Relaxed surfaces of AgGe20O36 (P-1)

Miller indices refer to the conventional cell with roughly a = 25.5 Å, b = 4.4 Å, c = 5.3 Å, alpha = 90.0°, beta = 95.4°, gamma = 89.1°. A slab's termination, or an adsorbate's site, needn't be the most stable one. Unless it was free, the lattice is the bulk crystal's, which may come from another functional.

A (011) slab (4 Ag, 80 Ge and 144 O atoms), relaxed in r2SCAN with the first 88 atoms held:
228
Lattice="6.8852 0 0 -1.9475 25.4928 0 0 0 27.9572" pbc="T T F"
O 1.291 3.862 11.519
O 0.217 14.892 11.521
O -0.21 22.138 11.493
O 2.431 1.443 11.698
O 1.961 8.656 11.731
O 3.793 18.246 11.735
O 0.927 19.726 11.672
O 4.842 7.19 11.787
O 3.334 25.46 11.763
O 4.919 15.79 11.944
O 4.474 23.045 11.94
O 5.974 4.766 11.969
Ge 3.189 16.558 12.246
Ge 0.79 5.484 12.318
Ge 4.237 5.482 12.307
Ge -0.283 16.552 12.268
Ge -0.709 23.763 12.286
Ge 2.734 23.763 12.287
O 1.435 17.272 12.594
O 0.994 24.48 12.632
O 2.5 6.199 12.651
O 3.635 3.786 12.837
O 2.569 14.865 12.758
O 2.134 22.064 12.81
O 6.485 2.31 12.902
Ag 4.309 12.187 12.856
O 4.984 20.588 12.875
O 6.049 9.51 12.954
O 0.298 7.103 13.118
O -0.766 18.175 13.061
O -1.208 25.387 13.079
Ge 2.442 0.612 13.426
Ge 5.885 0.612 13.425
Ge 2.016 7.823 13.444
Ge 0.943 18.891 13.394
Ge 4.381 18.892 13.404
Ge 5.429 7.817 13.466
O 2.644 19.608 13.743
O 4.145 1.33 13.771
O 3.699 8.585 13.768
O 3.777 17.185 13.925
O 3.337 24.408 13.949
O 0.806 4.649 14.039
O 4.825 6.129 13.977
O -0.227 15.719 13.98
O -0.698 22.931 14.014
O 1.943 2.237 14.219
O 1.516 9.483 14.191
O 0.442 20.513 14.193
Ge 2.599 13.964 14.402
Ge -0.916 14.011 14.465
Ge -1.298 21.235 14.536
Ge 2.143 21.234 14.538
Ge 0.202 2.953 14.566
Ge 3.646 2.954 14.564
Ge -0.18 10.177 14.637
Ge 3.191 10.224 14.7
O 5.347 3.676 14.909
O 4.273 14.706 14.911
O 3.846 21.952 14.883
O 6.487 1.257 15.088
O 6.017 8.469 15.122
O 0.964 18.059 15.125
O 4.983 19.539 15.063
O 2.013 7.003 15.177
O 0.505 25.274 15.153
O 2.09 15.603 15.334
O 1.645 22.858 15.331
O 3.145 4.58 15.359
Ge 0.36 16.371 15.636
Ge 1.408 5.296 15.698
Ge 4.846 5.297 15.708
Ge 3.773 16.365 15.658
Ge -0.095 23.576 15.677
Ge 3.347 23.577 15.676
O -0.329 6.013 16.041
O 5.492 17.085 15.984
O -1.835 24.294 16.023
O -0.26 14.679 16.148
O 0.805 3.6 16.227
Ag 1.48 12.001 16.246
O -0.696 21.878 16.2
O 3.656 2.124 16.292
O 3.22 9.323 16.344
O 2.155 20.402 16.265
O 4.354 6.917 16.508
O 3.29 17.989 16.451
O 2.848 25.201 16.47
Ge -0.618 8.546 7.017
O -1.217 16.128 7.076
O 1.03 2.736 7.187
Ge 1.387 14.848 7.152
O -0.43 21.041 7.154
O 4.935 23.22 7.243
O 6.399 4.923 7.305
O 0.351 10.087 7.351
Ge 4.866 14.56 7.49
O 3.122 15.393 7.835
Ge 6.283 3.25 7.898
O 3.933 4.21 7.911
Ge 1.878 10.749 7.864
Ge 4.821 21.556 7.86
O 2.476 22.504 7.88
Ge 2.319 3.472 8.049
Ge 0.863 21.754 8.026
O 3.869 20.123 8.117
O 5.336 1.816 8.174
O 4.921 8.84 8.237
O 1.16 0.217 8.399
O 0.62 7.441 8.389
O 0.991 16.213 8.408
O -0.255 18.54 8.375
O 1.856 5.133 8.571
O 0.398 23.409 8.559
Ge -0.814 16.871 8.663
Ag 0.572 12.911 8.758
Ge -1.391 24.071 8.771
Ge 0.075 5.749 8.863
Ge 2.633 16.719 9.024
Ge 2.112 23.934 9.041
Ge 3.574 5.644 9.08
O 4.27 17.551 9.063
O 3.751 24.73 9.127
O 5.233 6.358 9.24
O 5.432 15.135 9.308
O 2.436 2.499 9.537
O 6.556 3.974 9.54
O 0.969 20.787 9.514
O 5.056 22.296 9.498
O 3.575 0.148 9.565
O 3.082 7.331 9.601
O 1.934 9.761 9.576
O 2.128 18.427 9.57
Ge 5.272 0.935 9.842
Ge 4.821 8.13 9.843
Ge 3.816 19.223 9.769
Ge 1.763 0.742 10.006
Ge 1.31 8.028 10.028
Ge 0.309 19.014 9.993
O 0.07 1.538 10.394
O -0.374 8.737 10.429
O -1.404 19.828 10.356
O -0.244 17.332 10.545
O 0.744 6.323 10.59
O 2.637 15.839 10.587
O 2.128 23.101 10.638
O -0.746 24.584 10.595
O 3.604 4.801 10.67
O 4.752 2.446 10.817
O 4.35 9.683 10.778
O 3.269 20.729 10.775
Ge 5.39 14.253 10.92
Ge 1.863 14.118 11.076
Ge 3.015 3.101 11.238
Ge 6.469 3.139 11.216
Ge 2.669 10.332 11.219
Ge 1.528 21.384 11.205
Ge 4.974 21.424 11.177
Ge 6.08 10.354 11.251
Ge 3.071 0.454 16.745
Ge 1.572 18.743 16.728
Ge 5.01 18.701 16.747
Ge 6.503 0.411 16.773
Ge 6.074 7.623 16.825
Ge 2.584 7.654 16.801
O -0.156 19.399 17.139
O 1.331 1.111 17.174
O 0.861 8.349 17.237
O 0.982 17.028 17.304
O 0.514 24.243 17.328
O 4.877 4.466 17.402
O 1.994 5.953 17.363
O 3.936 15.517 17.376
O 3.394 22.757 17.37
O 6.007 2.011 17.601
O 4.525 20.299 17.577
O 5.554 9.213 17.704
Ge 0.032 13.707 17.753
Ge 4.312 2.797 17.972
Ge 3.905 10 18.022
Ge 3.317 13.854 17.977
Ge 2.833 21.099 17.952
Ge -0.672 20.913 18.108
Ge 0.801 2.605 18.151
O 3.631 1.059 18.449
O 2.491 3.404 18.423
O 4.971 17.845 18.425
O 2.163 19.349 18.43
O 1.022 21.706 18.388
O 5.972 6.746 18.541
O 3.093 8.295 18.53
Ge 0.338 9.837 18.517
O 1.58 14.525 18.451
O 4.478 25.046 18.457
O -0.557 15.4 18.79
O -1.103 22.612 18.834
O 0.36 4.307 18.872
Ge 1.997 5.089 18.944
Ag 5.196 12.167 18.903
Ge 1.03 16.231 18.93
Ge 0.536 23.404 18.92
Ge 5.498 4.947 19.206
Ge 4.607 16.041 19.15
Ge 4.04 23.262 19.186
O 3.707 5.642 19.42
O 2.775 16.705 19.399
O 2.25 23.931 19.407
O 4.883 3.324 19.588
O 4.052 14.374 19.586
O 3.431 21.63 19.562
O 0.729 1.739 19.82
O -0.717 20.042 19.775
Ge 3.74 0.088 19.941
Ge 2.336 18.373 19.91
Ge 3.217 7.262 19.987
Ge 6.674 0.292 20.088
O 1.612 6.502 20.131
O 0.194 8.86 20.113
O 0.706 17.668 20.083
Ge 5.249 18.589 20.053
O 0.173 24.846 20.082
Ge 6.161 7.395 20.225
O 5.148 16.924 20.675
O 4.599 24.125 20.713
O 5.038 0.819 20.795
O 5.986 5.746 20.8
O 4.509 8.047 20.815
O 3.624 19.109 20.769

A (21-2) slab (5 Ag, 100 Ge and 180 O atoms), relaxed in r2SCAN:
285
Lattice="10.3113 0 0 1.6441 25.5666 0 0 0 25.6821" pbc="T T F"
O 2.986 7.257 6.252
Ge 7.068 15.311 6.882
O 6.313 6.318 7.025
O 8.868 7.049 6.983
O 4.042 18.471 7.025
O 3.569 2.269 7.083
O 10.297 22.884 7.116
O 0.968 1.759 7.174
O 1.559 20.191 7.248
O 7.651 22.438 7.271
Ge 7.175 7.774 7.546
O 5.356 8.6 7.555
O 7.828 9.417 7.567
Ge 4.814 10.295 7.623
Ge 3.595 7.608 7.729
Ge 5.241 17.248 7.69
Ge 2.032 3.053 7.775
O 9.956 3.983 7.763
Ge 8.827 23.649 7.838
Ge 9.296 5.649 7.856
O 8.401 16.027 7.889
Ge 3.074 19.558 7.95
Ge 10.896 21.488 7.937
O 6.28 24.771 7.888
Ge 3.995 0.87 7.968
O 2.334 4.728 8.034
O 9.008 25.369 8.027
O 3.183 9.51 8.067
O 10.675 9.194 8.246
O 6.132 14.46 8.217
O 5.414 3.922 8.293
O 1.444 15.218 8.399
O 6.684 19.962 8.443
O 9.506 20.435 8.352
O 3.772 21.04 8.41
O 1.722 24.728 8.369
O 2.511 0.037 8.55
O 7.854 4.797 8.505
O 3.894 16.12 8.484
Ge 6.074 5.54 8.632
Ge 0.757 0.788 8.707
Ge 1.705 10.506 8.654
Ge 9 9.983 8.789
Ge 7.303 21.581 8.83
Ge 8.724 3.233 8.943
O 4.383 6.344 8.892
O 9.352 1.505 9.026
O 10.548 17.458 9.032
Ge 4.583 14.414 9.05
Ge 2.182 16.677 9.086
Ge 5.051 24.08 9.089
O 2.182 7.197 9.195
O 10.083 6.303 9.334
O 7.039 7.209 9.277
O 2.641 18.429 9.331
O 5.736 22.397 9.29
O 7.189 2.321 9.423
O 1.668 2.362 9.432
Ge 9.857 19.064 9.371
O 4.72 1.49 9.479
Ge 8.89 16.473 9.477
O 5.829 17.567 9.538
O 11.384 22.172 9.523
O 8.441 22.99 9.493
Ge 7.838 0.578 9.643
Ge 2.901 5.516 9.664
O 8.338 18.247 9.686
O 3.536 23.242 9.689
Ge 0.638 7.993 9.781
Ge 5.446 3.22 9.915
Ag 4.112 12.077 9.852
Ge 1.21 14.265 9.952
Ge 1.784 23.988 9.998
O 9.175 8.633 10.111
Ge 6.633 19.157 10.077
Ge 4.208 21.536 10.083
O 9.771 15.036 10.212
O 3.682 3.857 10.262
O 1.464 9.602 10.338
Ag 8.279 11.937 10.271
O 10.299 24.591 10.334
O 9.319 3.834 10.539
O 6.205 4.823 10.471
O 4.896 19.824 10.485
O 0.835 0.036 10.557
O 4.374 8.752 10.595
O 7.543 20.712 10.591
O 1.463 4.762 10.653
O 6.98 9.65 10.66
O 2.114 15.909 10.701
O 7.588 15.874 10.706
O 5.623 24.649 10.696
O 8.08 25.472 10.69
O 5.127 15.032 10.761
O 10.57 19.769 10.795
Ge 7.615 7.94 10.926
O 2.707 20.699 10.899
Ge 10.092 5.524 11.035
Ge 5.318 10.202 11.021
Ge 2.217 3.079 11.066
Ge 4.745 0.713 11.197
Ge 8.39 14.275 11.232
Ge 8.834 23.804 11.171
Ge 5.903 16.665 11.252
Ge 11.319 21.459 11.303
O 3.534 6.192 11.441
O 8.37 6.229 11.384
Ge 3.462 19.072 11.39
O 2.989 1.4 11.526
O 0.584 7.151 11.492
O 5.522 2.327 11.59
O 4.136 17.352 11.6
O 9.591 22.128 11.626
O 8.526 1.38 11.679
O 1.761 23.092 11.666
O 6.151 7.141 11.801
O 6.675 18.261 11.75
O 4.82 22.138 11.776
O 0.746 2.306 11.927
O 7.332 23.022 11.947
Ge 2.021 10.255 11.994
O 9.789 17.364 11.987
Ge 6.828 5.446 12.131
Ge 4.341 7.774 12.087
O 1.966 18.243 12.069
Ge 1.442 0.59 12.22
Ge 9.276 2.965 12.202
Ge 8.034 21.32 12.335
Ge 2.633 16.529 12.434
Ge 5.585 23.756 12.384
O 2.637 8.565 12.542
Ge 5.056 14.178 12.49
O 7.566 3.751 12.563
Ge 10.513 18.907 12.569
O 3.832 24.483 12.621
O 10.053 4.623 12.666
O 8.765 19.662 12.741
O 2.795 3.736 12.759
O 8.184 8.514 12.756
O 5.133 9.549 12.807
Ag 7.048 12.147 12.841
O 3.338 14.803 12.805
O 6.392 25.385 12.827
O 5.33 4.632 12.941
O 10.758 9.491 12.877
O 8.962 14.744 12.875
O 5.911 15.779 12.926
O 11.3 20.557 12.924
O 9.347 24.475 12.855
O 4.042 19.67 13.016
Ge 3.582 5.386 13.113
O 1.147 15.728 13.14
O 6.529 20.543 13.119
O 11.907 25.377 13.061
Ge 1.15 7.765 13.248
Ge 9.039 10.115 13.192
Ge 8.51 0.538 13.298
Ge 6.061 2.973 13.347
Ge 4.819 21.328 13.48
Ge 2.341 23.703 13.462
O 1.818 6.05 13.614
Ge 9.754 16.52 13.595
Ge 7.267 18.847 13.551
O 6.763 1.271 13.735
O 4.306 6.93 13.695
Ge 1.763 14.038 13.688
O 3.038 21.987 13.755
O 9.275 2.156 13.906
O 7.421 6.033 13.932
O 7.944 17.152 13.881
O 2.023 1.201 14.017
O 5.57 22.913 14.003
O 4.504 2.165 14.056
O 9.96 6.941 14.082
O 8.574 21.967 14.092
O 3.2 17.142 14.19
O 10.562 18.102 14.241
O 11.106 22.893 14.156
Ge 10.634 5.221 14.292
O 5.725 18.064 14.299
Ge 2.777 2.835 14.379
Ge 8.192 7.629 14.431
Ge 5.261 0.489 14.511
Ge 5.705 10.019 14.45
Ge 9.35 23.58 14.485
Ge 4.003 18.769 14.647
Ge 1.567 21.214 14.616
Ge 8.777 14.092 14.661
O 1.077 3.595 14.784
Ge 6.48 16.353 14.756
O 3.525 4.524 14.887
O 8.968 9.262 14.921
O 1.67 8.384 14.981
O 6.508 8.42 14.976
O 7.115 14.644 15.022
O 2.321 19.531 15.029
O 7.659 24.388 14.992
O 10.116 25.211 14.986
O 6.552 3.581 15.091
O 9.722 15.542 15.087
O 4.776 20.459 15.143
O 2.949 24.257 15.125
O 9.2 4.469 15.197
O 7.89 19.471 15.211
O 2.32 14.691 15.344
O 5.441 25.269 15.349
Ag 5.816 12.357 15.411
O 10.413 20.437 15.42
O 4.325 9.258 15.47
Ge 9.887 2.757 15.599
Ge 7.462 5.136 15.605
O 4.921 15.66 15.571
Ge 2 0.305 15.684
Ge 2.574 10.029 15.73
Ag 9.983 12.217 15.83
Ge 8.649 21.074 15.767
Ge 3.146 16.301 15.901
O 0.248 1.051 15.993
O 5.757 6.046 15.996
Ge 11.194 18.777 16.018
Ge 6.257 23.716 16.039
O 8.266 6.727 16.144
O 5.654 1.303 16.189
O 2.712 2.121 16.159
Ge 5.205 7.82 16.205
O 2.116 21.932 16.25
O 9.375 22.804 16.203
Ge 4.238 5.23 16.311
O 4.012 17.99 16.348
O 6.906 21.973 16.259
O 8.359 1.897 16.392
O 1.143 5.864 16.351
O 7.056 17.084 16.405
O 1.602 17.097 16.487
Ge 9.045 0.213 16.593
O 3.547 6.836 16.65
Ge 1.602 7.616 16.596
Ge 9.512 9.88 16.632
Ge 5.372 21.06 16.739
O 4.743 22.788 16.656
O 9.713 17.95 16.79
Ge 6.792 2.712 16.852
Ge 5.095 14.31 16.893
Ge 2.079 13.787 17.028
Ge 3.027 23.506 16.975
Ge 8.021 18.753 17.05
O 11.584 24.257 17.132
O 7.411 4.331 17.239
O 10.201 8.173 17.198
O 6.241 19.497 17.178
O 10.323 3.254 17.272
O 4.589 3.858 17.331
O 2.34 9.075 17.283
O 3.706 25.132 17.313
O 3.421 15.1 17.436
O 8.682 20.371 17.389
O 7.964 9.833 17.466
O 10.913 14.784 17.615
O 1.45 19.565 17.648
Ge 3.199 2.805 17.745
Ge 0.71 4.735 17.732
Ge 10.1 23.423 17.714
O 6.731 24.491 17.655
Ge 5.268 0.644 17.844
O 5.695 8.267 17.794
Ge 4.799 18.645 17.826
O 9.459 25.089 17.794
O 4.139 20.31 17.919
Ge 1.752 21.24 17.907
Ge 8.854 7.045 17.992
Ge 10.5 16.685 17.953
Ge 9.281 13.999 18.059
O 6.267 14.876 18.115
O 8.739 15.693 18.127
Ge 6.921 16.52 18.136
O 6.444 1.856 18.412
O 2.225 4.103 18.434
O 2.816 22.534 18.508
O 3.798 1.41 18.566
O 10.526 22.024 18.599
O 10.053 5.823 18.657
O 5.228 17.244 18.699
O 7.782 17.976 18.657
Ge 7.027 8.982 18.8
O 11.109 17.037 19.43

A (110) slab (3 Ag, 60 Ge and 108 O atoms), relaxed in r2SCAN with the first 93 atoms held:
171
Lattice="5.2896 0 0 -2.4016 25.8055 0 0 0 29.7893" pbc="T T F"
O 0.152 5.052 11.541
O 0.132 17.201 11.499
O 1.236 2.606 11.622
O 1.222 14.756 11.559
Ge -0.517 22.805 11.556
Ag 4.114 11.086 11.754
O 1.717 7.416 11.948
O 1.702 19.566 11.885
O 2.806 4.971 12.009
O 2.786 17.121 11.967
Ge 1.054 25.173 11.952
Ge 1.064 12.955 12.157
Ge 5.025 1.736 12.347
O -2.019 21.938 12.281
O 4.358 7.383 12.395
O -0.942 19.488 12.372
Ge 2.71 15.347 12.533
Ge 1.307 4.105 12.749
O -0.449 24.307 12.677
O 0.628 21.858 12.767
Ge -1.005 17.705 12.95
O 3.524 0.869 13.073
Ge 2.886 6.473 13.12
O 2.623 13.566 13.109
O 2.198 24.226 13.164
Ge 0.562 20.075 13.339
O -0.196 3.239 13.472
O -1.075 15.91 13.521
O 0.88 0.79 13.56
Ge -0.782 8.889 13.631
O 0.025 13.433 13.656
Ge 2.133 22.441 13.736
O 1.385 5.601 13.871
O 0.496 18.291 13.915
O 2.452 3.155 13.952
O 1.563 15.845 13.997
Ge -1.586 24.81 14.131
O 2.923 8.013 14.211
Ge 3.731 12.557 14.236
O 4.024 5.536 14.346
O 2.068 20.656 14.307
O 3.144 18.207 14.396
Ge 2.386 1.371 14.528
Ge 0.062 14.973 14.748
O -1.651 23.026 14.703
O 0.326 7.88 14.758
O -0.575 20.577 14.794
Ge 3.954 3.741 14.917
Ge 1.641 17.341 15.118
O -0.081 25.394 15.1
O 0.995 22.945 15.19
Ge 0.238 6.099 15.334
O 3.89 1.958 15.495
O 3.88 14.063 15.472
Ge 3.213 19.71 15.52
O 2.566 25.314 15.586
Ge 1.884 8.491 15.71
O 0.162 4.325 15.9
O 1.232 14.03 15.919
O 0.142 16.475 15.859
Ge -0.507 22.079 15.915
O 1.246 1.88 15.982
Ag 4.124 10.36 16.113
O 1.712 18.84 16.245
O 1.727 6.69 16.308
O 2.796 16.394 16.326
Ge 1.064 24.446 16.312
O 2.816 4.245 16.368
Ge 1.074 12.228 16.516
O 3.281 21.211 16.641
Ge 5.035 1.01 16.706
O -0.932 18.762 16.731
O 4.368 6.657 16.754
Ge 2.72 14.62 16.892
O -0.438 23.58 17.037
Ge 1.317 3.378 17.108
O 0.638 21.131 17.127
Ge -0.995 16.978 17.309
O 3.534 0.143 17.433
Ge 2.897 5.747 17.479
O 2.633 12.839 17.469
O 2.208 23.499 17.523
Ge 0.572 19.348 17.698
O -0.186 2.512 17.831
O 0.89 0.063 17.919
O -1.065 15.184 17.88
Ge 4.517 8.163 17.99
O 0.035 12.706 18.016
Ge 2.143 21.715 18.095
O 1.395 4.875 18.23
O 2.462 2.429 18.311
O 0.507 17.564 18.275
O 1.573 15.118 18.356
O 1.377 15.643 7.07
O 3.032 17.887 7.482
Ge 1.2 13.939 7.643
Ag 0.213 11.464 7.896
O -0.688 20.159 7.898
Ge 2.65 16.287 8.178
O 0.855 22.501 8.29
O 2.872 14.392 8.471
Ge -1.032 18.545 8.628
O 2.408 24.849 8.684
Ge 0.518 20.881 9.014
O 1.082 1.389 9.071
O -0.945 16.669 9.072
O 0.156 14.226 9.24
Ge 2.069 23.229 9.402
O 2.618 3.746 9.455
O 0.63 18.996 9.495
O 3.028 8.902 9.555
Ge -0.732 9.816 9.601
Ge 3.794 13.368 9.749
O 1.638 16.58 9.677
O 4.213 6.089 9.83
Ge -1.663 25.58 9.793
O 2.189 21.348 9.884
O 0.445 8.356 10.074
O 3.197 18.93 10.079
Ge 2.293 2.133 10.185
O -1.538 23.705 10.273
Ge 0.067 15.719 10.358
O -0.527 21.284 10.471
Ge 3.835 4.499 10.556
O 2.42 0.266 10.678
Ge 1.637 18.079 10.777
O 1.036 23.647 10.863
Ge 0.113 6.827 11.012
Ge 1.971 9.168 11.014
O 3.968 2.632 11.07
O 3.877 14.817 11.055
Ge 3.207 20.441 11.169
O 5.003 0.207 11.256
Ge -1.583 24.074 18.483
O 2.918 7.29 18.612
O 2.119 19.913 18.624
O 4.01 4.802 18.757
O 3.242 17.419 18.804
Ge 2.388 0.63 18.876
Ge 3.761 11.974 18.85
O -1.599 22.272 19.017
Ge -0.003 14.372 19.118
Ge 3.978 2.967 19.22
O -0.461 19.782 19.205
O 0.23 7.176 19.307
O -0.036 24.628 19.41
Ge 1.569 16.689 19.492
O 1.111 22.13 19.6
O 3.946 1.161 19.79
Ge 0.119 5.384 19.838
Ge 3.137 19.029 19.874
O -1.206 13.382 19.976
O 2.677 24.475 19.997
Ge 1.882 7.769 20.142
O 0.175 3.534 20.255
O 0.384 15.649 20.345
Ge -0.592 21.373 20.265
O 1.342 1.015 20.396
O 2.855 3.28 20.655
O 1.922 17.992 20.695
Ge 0.966 23.718 20.654
O 1.66 5.919 20.773
Ge 4.924 0.249 21.047
O -1.814 20.329 21.08
O 4.306 5.66 21.384
Ge 1.187 2.567 21.451
O -0.253 22.67 21.47
Ge 2.816 4.796 21.588
O 1.3 25.015 21.863
O -0.034 1.545 22.275
O 1.707 3.867 22.651
